Relaxed structures: amorphous Hf44Zr40Y16 oxide

A learned potential made each cell by melting and quenching, and DFT then relaxed it at 0 K.

A cell of the glass, with its volume free (Hf15O67Y6Zr14), relaxed in r2SCAN+rVV10:
102
Lattice="10.7673 0 0 0 10.7673 0 0 0 10.7673" pbc="T T T"
O 2.719 5.408 0.034
O 6.222 8.58 0.009
Zr 2.926 0.986 0.213
O 7.547 4.598 0.214
O 5.313 6.149 0.345
Y 1.415 7.224 0.319
O 9.824 3.435 0.502
O 2.189 3.095 0.592
O 0.97 9.698 0.599
O 4.186 10.248 0.773
O 4.436 2.203 1.1
Hf 4.218 4.266 1.06
Hf 7.201 6.372 1.176
O 9.636 0.986 1.388
Hf 9.426 9.602 1.518
Y 4.556 7.991 1.622
Zr 0.49 2.357 1.694
O 10.685 7.993 1.85
Hf 8.083 3.556 1.864
Y 5.708 0.702 2.14
O 1.948 0.808 2.119
O 6.101 4.382 2.235
O 8.261 7.979 2.162
O 2.549 7.9 2.284
O 8.552 5.413 2.499
O 3.857 5.566 2.597
Hf 1.434 9.494 2.623
O 7.813 10.319 2.669
O 7.297 2.053 2.86
O 6.17 7.001 2.904
O 5.318 9.521 3.093
O 9.724 2.867 3.189
O 1.577 3.176 3.2
O 0.551 5.534 3.227
O 10.367 10.337 3.331
Zr 9.8 6.876 3.399
Zr 8.764 0.999 3.822
O 4.521 1.439 3.817
Zr 6.937 8.731 3.804
Zr 5.444 5.303 4.037
Zr 2.495 1.584 4.119
Y 2.438 6.427 4.087
O 0.859 8.112 4.185
O 1.948 10.408 4.488
Zr 0.089 4.057 4.649
O 9.019 8.403 4.68
O 3.712 4.675 4.948
O 4.408 7.193 4.945
O 7.081 0.559 5.034
O 6.239 3.633 5.068
O 9.453 5.713 5.137
O 0.862 2.219 5.335
O 6.902 6.253 5.496
Zr 0.241 9.62 5.453
Zr 5.435 1.814 5.649
O 9.535 0.35 5.742
O 3.284 2.214 5.857
O 6.843 8.84 5.936
O 9.453 3.121 5.981
O 1.337 5.146 6.043
Y 7.776 4.354 6.41
Hf 8.612 7.397 6.435
Hf 5.445 7.379 6.625
O 0.057 7.881 6.573
O 4.637 0.121 6.688
Hf 3.264 4.194 6.798
Zr 7.682 10.681 6.97
O 1.123 0.095 7.123
Zr 10.658 1.91 7.104
O 6.918 1.757 7.356
O 4.692 5.596 7.413
O 4.693 2.844 7.505
Zr 3.237 1.008 7.659
O 9.403 5.878 7.739
Hf 0.613 6.369 7.748
O 8.91 9.046 7.691
O 1.899 2.754 8.004
O 7.12 7.157 7.952
O 4.452 8.047 8.231
O 9.394 0.76 8.304
O 2.357 5.295 8.378
O 7.449 4.078 8.513
O 6.523 9.992 8.604
O 10.172 3.221 8.804
O 0.998 7.854 9.027
Hf 6.032 2.686 9.1
Y 0.473 9.921 9.141
O 2.7 10.428 9.239
O 4.557 1.103 9.397
Hf 4.116 6.184 9.4
Zr 7.746 8.502 9.375
Hf 8.968 4.914 9.593
Hf 4.684 9.576 9.579
Hf 1.347 3.839 9.668
O 4.75 4.093 9.824
O 0.208 5.515 9.8
Hf 9.313 1.557 10.165
O 0.755 1.458 10.298
O 9.109 9.914 10.329
O 8.528 6.847 10.39
O 3.478 7.917 10.419
O 7.391 1.928 10.534

A cell of the glass, with its volume free (Hf15O67Y6Zr14), relaxed in r2SCAN+rVV10:
102
Lattice="11.0119 0 0 0 11.0119 0 0 0 11.0119" pbc="T T T"
O 9.76 6.324 0.002
O 8.956 3.6 0.291
Zr 7.135 4.496 0.44
Zr 2.679 6.606 0.376
Zr 4.496 2.218 0.505
O 2.845 0.849 0.618
O 4.234 8.198 0.602
O 9.542 9.244 0.755
O 5.191 5.353 0.885
O 0.383 2.794 0.991
O 7.003 7.73 0.978
O 1.244 5.385 1.312
O 1.427 8.071 1.27
Zr 10.308 4.605 1.444
Hf 8.887 7.441 1.515
O 8.35 0.835 1.626
O 0.41 10.899 1.715
O 5.286 0.579 1.944
O 6.034 3.133 1.86
Hf 1.67 1.628 2.043
O 3.265 3.059 2.048
O 8.162 5.457 1.981
Hf 9.564 10.541 2.383
O 3.335 6.238 2.529
Y 5.266 7.636 2.492
Zr 4.57 4.573 2.696
O 10.319 6.407 2.742
Zr 6.914 1.533 2.834
Hf 1.284 6.711 2.953
O 9.646 3.76 3.181
O 8.971 8.732 3.168
O 6.103 5.785 3.481
O 3.518 8.855 3.517
O 6.249 9.392 3.505
O 2.881 0.732 3.62
Hf 4.559 10.624 3.714
O 0.639 1.815 3.899
Zr 7.946 4.979 4.054
O 8.702 0.116 4.206
O 7.191 3.081 4.214
O 1.332 5.04 4.247
O 5.854 0.987 4.548
O 0.719 7.853 4.558
Hf 10.981 3.57 4.7
O 4.555 4.12 4.725
Zr 7.745 8.989 4.844
O 8.134 6.885 4.999
Zr 2.463 8.732 5.333
Hf 2.019 1.204 5.43
O 9.709 4.965 5.5
O 4.06 10.155 5.718
O 1.175 10.39 5.689
Hf 5.763 2.664 5.808
Zr 2.894 4.606 5.751
O 2.986 6.71 5.756
Zr 10.283 6.956 5.769
O 3.738 2.186 6.007
O 1.461 3.148 6.009
O 6.153 8.217 5.958
Hf 8.889 0.829 6.063
O 9.925 2.554 6.174
O 7.18 4.64 6.259
O 9.346 8.591 6.391
O 7.514 10.326 6.518
O 7.5 2.044 6.778
Hf 7.004 6.625 6.946
Zr 5.498 9.841 7.17
Hf 8.884 3.922 7.343
O 0.508 6.55 7.254
O 2.249 8.821 7.347
O 5.385 0.803 7.407
O 10.042 10.942 7.389
O 1.861 0.93 7.633
O 3.194 4.569 7.721
O 8.897 6.05 7.725
O 5.501 3.233 7.836
O 5.268 6.247 7.763
Y 2.777 6.841 8.027
Hf 0.94 10.254 7.97
Y 3.515 2.106 8.242
Zr 8.768 9.512 8.315
O 7.308 8.13 8.413
Hf 6.68 1.623 8.836
O 10.495 4.239 8.775
O 8.467 2.649 8.879
O 4.791 9.152 8.891
Hf 10.542 6.247 9.085
O 10.462 8.629 9.126
Hf 4.962 4.664 9.153
O 7.615 10.901 9.186
O 6.798 5.494 9.743
O 2.004 9.632 9.745
O 10.99 0.2 9.844
O 3.956 6.333 9.835
O 1.391 6.575 9.802
O 4.843 0.95 9.878
Y 10.269 2.313 10.06
O 3.604 3.395 10.097
Y 5.885 7.539 10.069
O 6.175 3.016 10.349
Y 3.86 10.139 10.658
Zr 0.416 9.588 10.997

A cell of the glass, with its volume free (Hf16O66Y4Zr14), relaxed in r2SCAN+rVV10:
100
Lattice="10.6875 0 0 0 10.6875 0 0 0 10.6875" pbc="T T T"
O 10.68 0.419 0.111
Y 6.597 4.395 0.439
Zr 2.64 7.913 0.404
O 8.1 10.487 0.649
Hf 2.96 4.595 0.884
O 7.004 2.114 1.003
Zr 6.469 9.206 0.951
O 5.138 0.166 1.072
O 8.403 6.098 1.1
Y 10.011 4.578 1.38
O 2.495 1.347 1.61
O 4.631 3.845 1.743
Hf 9.743 9.563 1.664
O 9.599 2.408 1.778
O 1.38 3.927 1.917
O 3.078 6.387 1.947
O 0.178 7.969 2.239
O 8.05 8.43 2.161
O 2.941 8.94 2.202
Hf 3.724 0.029 2.533
O 7.292 4.291 2.572
O 5.687 6.326 2.714
O 5.406 8.972 2.739
Hf 7.774 2.319 2.868
O 10.319 0.209 3.119
Hf 7.68 6.442 3.067
Y 0.936 2.025 3.151
O 9.587 5.515 3.446
Hf 3.984 7.509 3.406
O 7.626 0.39 3.603
Zr 5.235 4.349 3.597
O 4.928 0.449 4.072
Zr 0.346 7.265 4.062
O 2.382 0.54 4.188
O 9.259 2.672 4.342
O 6.317 2.691 4.355
O 3.758 3.148 4.607
O 7.345 7.696 4.647
O 2.154 8.129 4.55
Zr 6.333 9.648 4.625
O 1.231 5.519 4.706
O 4.066 5.748 4.72
Hf 9.201 0.499 4.929
O 10.233 9.019 4.854
O 6.759 5.151 4.952
O 4.884 8.248 5.11
O 0.946 3.141 5.239
Hf 10.064 4.518 5.254
Hf 1.499 9.826 5.491
Zr 2.618 4.485 5.663
O 9.845 6.544 5.694
Zr 4.122 1.253 5.757
O 8.081 9.779 5.901
O 0.218 0.791 5.974
Zr 5.94 6.76 6.05
Zr 6.859 3.351 6.19
O 7.987 1.562 6.402
O 5.669 10.543 6.444
O 3.027 10.445 6.643
O 8.609 4.223 6.714
Hf 9.245 8.168 6.661
O 5.249 2.453 7.05
O 2.745 2.713 7.073
O 0.553 8.979 7.095
Hf 0.778 2.248 7.266
O 7.335 7.499 7.336
O 0.356 4.419 7.385
O 5.621 5.031 7.38
O 2.851 5.308 7.578
Zr 7.384 -0.001 7.701
O 4.729 7.642 7.677
O 9.966 7.012 8.276
O 9.088 9.689 8.326
Zr 4.178 3.747 8.435
O 1.267 0.702 8.496
Y 3.929 9.551 8.506
Zr 1.236 6.125 8.595
Zr 9.241 4.305 8.668
O 10.091 2.424 8.823
O 1.92 8.027 8.956
Hf 0.417 9.573 9.043
O 7.587 1.458 9.102
Zr 5.748 6.744 9.074
O 6.02 10.121 9.213
O 7.588 5.549 9.251
O 3.914 1.068 9.376
O 5.634 3.128 9.63
O 2.601 3.3 9.95
O 4.654 5.345 10.045
O 10.382 5.412 9.994
Hf 8.879 7.061 10.052
Hf 5.807 1.247 10.178
O 7.064 7.878 10.235
Hf 2.138 1.251 10.301
O 2.053 6.021 10.412
O 2.281 9.883 10.375
O 8.641 3.628 10.499
O 4.512 8.131 10.45
Hf 9.007 1.604 10.572
O 10.201 8.517 10.576

A cell of the glass, with its volume free (Hf15O67Y6Zr14), relaxed in r2SCAN+rVV10:
102
Lattice="10.9296 0 0 0 10.9296 0 0 0 10.9296" pbc="T T T"
Y 0.255 2.8 0.009
O 3.852 9.652 0.024
O 8.827 6.495 0.058
O 0.4 10.871 0.246
Y 6.817 5.374 0.431
Hf 2.431 0.133 0.551
O 6.698 10.044 0.67
O 9.481 1.587 0.811
O 3.142 4.451 0.8
Zr 4.121 7.81 0.805
O 2.155 2.061 0.911
Hf 4.225 2.626 1.188
O 9.244 9.162 1.496
O 6.174 1.706 1.589
O 8.162 4.28 1.684
Zr 9.858 5.439 1.696
O 2.665 7.023 1.779
O 5.147 6.104 1.879
Zr 10.243 0.006 2.016
Zr 8.033 2.298 2.021
O 10.891 3.68 2.033
O 7.692 6.993 2.271
O 4.068 0.585 2.401
O 5.08 8.768 2.352
O 1.468 10.629 2.494
Hf 6.048 10.617 2.547
Hf 3.306 5.352 2.703
O 8.077 0.302 2.765
O 10.509 6.994 2.88
O 4.417 3.562 2.982
Hf 8.927 8.243 3.318
O 9.987 1.644 3.407
Hf 5.972 7.224 3.415
O 1.522 5.09 3.589
O 9.957 9.918 3.887
Zr 2.773 0.303 4.01
Zr 0.282 3.203 3.983
O 9.669 4.915 4.025
O 1.87 2.064 4.108
O 7.527 2.78 4.054
O 7.065 8.874 4.058
O 4.163 6.582 4.338
O 6.268 0.508 4.419
Hf 0.263 6.164 4.719
Zr 8.468 1.002 4.826
Y 5.249 2.533 4.803
O 6.793 5.881 4.775
O 4.101 9.522 4.77
O 1.308 7.889 5.015
O 9.681 7.668 5.293
Zr 8.15 4.45 5.387
O 3.752 3.968 5.639
Hf 0.028 9.552 5.59
O 9.49 2.796 5.713
Zr 3.204 8.022 5.707
O 1.764 10.486 5.697
O 3.947 1.018 5.768
O 0.684 4.405 5.886
O 10.076 0.389 6.055
Y 5.908 10.039 6.066
Y 5.113 5.525 6.246
O 6.456 3.696 6.418
O 7.454 0.866 6.685
O 2.859 6.212 6.84
O 5.223 7.824 6.75
O 8.86 5.521 6.926
O 7.981 9.234 6.893
Hf 2.374 4.034 7.028
O 1.676 2.045 7.217
Zr 10.594 2.097 7.283
Hf 9.138 7.6 7.303
Hf 2.874 0.18 7.377
O 2.604 8.832 7.522
O 10.702 9.058 7.495
O 4.707 10.686 8.048
O 3.949 3.433 8.334
O 10.739 6.65 8.277
Hf 8.165 10.762 8.299
O 5.511 5.495 8.547
O 9.987 0.717 8.647
Y 6.262 3.135 8.626
Hf 1.826 7.148 8.581
O 10.368 3.442 8.734
O 7.818 7.055 8.742
Zr 5.805 7.494 8.702
O 1.956 5.034 8.893
O 6.69 9.364 9.129
O 1.953 0.156 9.208
Hf 9.478 5.249 9.235
O 6.95 1.113 9.346
Hf 0.241 9.937 9.379
O 7.803 4.258 9.62
O 9.194 9.396 9.627
O 3.698 6.979 9.704
Zr 3.766 4.848 9.784
O 1.21 8.353 10.002
Zr 5.464 10.815 10.042
O 4.126 1.244 10.588
O 5.354 3.743 10.726
O 10.699 4.922 10.824
O 6.078 7.431 10.781
Zr 7.965 8.466 10.904

A cell of the glass, with its volume free (Hf15O67Y6Zr14), relaxed in r2SCAN+rVV10:
102
Lattice="10.829 0 0 0 10.829 0 0 0 10.829" pbc="T T T"
O 5.941 2.337 0.325
O 2.891 10.028 0.299
O 1.94 1.645 0.442
O 7.802 5.525 0.393
Y 10.39 1.753 0.63
Y 1.667 5.103 0.609
Zr 3.887 2.7 0.678
O 8.585 3.114 0.7
Y 3.677 8.068 0.876
O 5.757 7.183 1.194
O 0.404 10.586 1.311
Zr 6.294 0.477 1.412
O 0.039 3.927 1.47
O 0.395 7.618 1.543
O 8.499 0.116 1.647
Zr 6.918 3.846 1.707
O 4.921 4.247 1.748
O 4.227 1.015 1.834
Hf 9.837 9.258 1.786
Y 9.539 5.914 1.932
Hf 2.185 0.276 2.061
O 2.815 6.395 2.116
O 2.524 3.641 2.199
O 5.59 9.58 2.241
O 8.46 7.845 2.351
O 6.879 2.034 2.72
O 2.806 9.08 2.741
O 7.528 5.383 2.942
Zr 6.634 7.262 2.991
O 0.583 1.57 3.22
Zr 0.607 3.637 3.344
O 0.41 5.777 3.413
Hf 1.425 7.518 3.382
Zr 3.709 4.806 3.511
O -0.001 9.085 3.628
Y 8.699 1.357 3.669
O 9.424 3.473 3.743
Hf 4.4 9.959 3.889
O 2.946 0.519 3.992
O 5.178 6.212 4.032
O 4.849 3.48 4.466
O 8.54 10.243 4.53
O 5.999 8.503 4.577
O 2.817 6.407 4.769
O 5.802 0.228 4.875
O 1.947 3.937 4.909
Y 1.66 1.496 5.46
O 7.536 2.33 5.534
O 3.537 9.002 5.455
Hf 10.08 9.297 5.529
Zr 5.485 2.099 5.633
Zr 8.985 3.747 5.727
Hf 4.648 7.248 5.72
O 0.758 7.751 5.707
O 10.362 5.285 5.852
O 8.533 7.99 5.854
O 10.396 2.181 6.039
Hf 7.087 9.796 6.001
O 7.74 5.318 6.227
Hf 1.487 5.715 6.23
O 0.831 10.403 6.241
O 3.592 1.82 6.4
O 5.025 5.784 7.041
Zr 2.14 9.044 7.011
O 8.858 10.368 7.036
Hf 9.295 6.583 7.076
O 5.793 8.519 7.051
O 2.935 7.176 7.253
O 6.227 0.274 7.537
O 5.46 3.028 7.604
O 2.612 4.641 7.564
O 9.138 3.66 7.819
Hf 6.594 4.791 7.802
O 1.558 1.757 8.046
O 0.366 6.25 8.012
Zr 10.225 1.881 8.107
Hf 3.272 2.813 8.102
O 9.853 8.307 8.115
O 3.451 10.221 8.15
O 8.101 6.059 8.697
Hf 5.319 9.595 8.702
Zr 3.672 6.017 8.839
O 1.395 9.122 8.931
O 8.387 1.123 9.141
Hf 8.948 9.895 9.057
Zr 6.421 1.74 9.154
O 7.191 3.581 9.33
O 7.263 8.766 9.323
O 10.734 0.333 9.492
O 5.562 5.532 9.464
Hf 2.068 0.164 9.612
O 3.96 1.631 9.572
O 10.629 3.059 9.718
Zr 0.282 7.527 9.666
O 4.713 7.887 9.653
Hf 9.031 4.33 9.889
O 3.207 4.187 10.031
O 2.286 6.834 10.165
Zr 6.724 6.978 10.235
O 6.027 10.782 10.273
O 10.383 5.802 10.581
O 9.66 8.759 10.623
